Relaxed crystal structures

Ag2ZrTe3 (C2/m), relaxed in r2SCAN:
{"group": "C2/m", "cell": {"a": 21.203, "b": 4.252, "c": 7.633, "beta": 93.47}, "sites": [["Ag", "4i", 0.0401, 0, 0.1582], ["Ag", "4i", 0.2916, 0, 0.5506], ["Zr", "4i", 0.353, 0, 0.9354], ["Te", "4i", 0.096, 0, 0.8371], ["Te", "4i", 0.2431, 0, 0.1984], ["Te", "4i", 0.4206, 0, 0.6316]]}
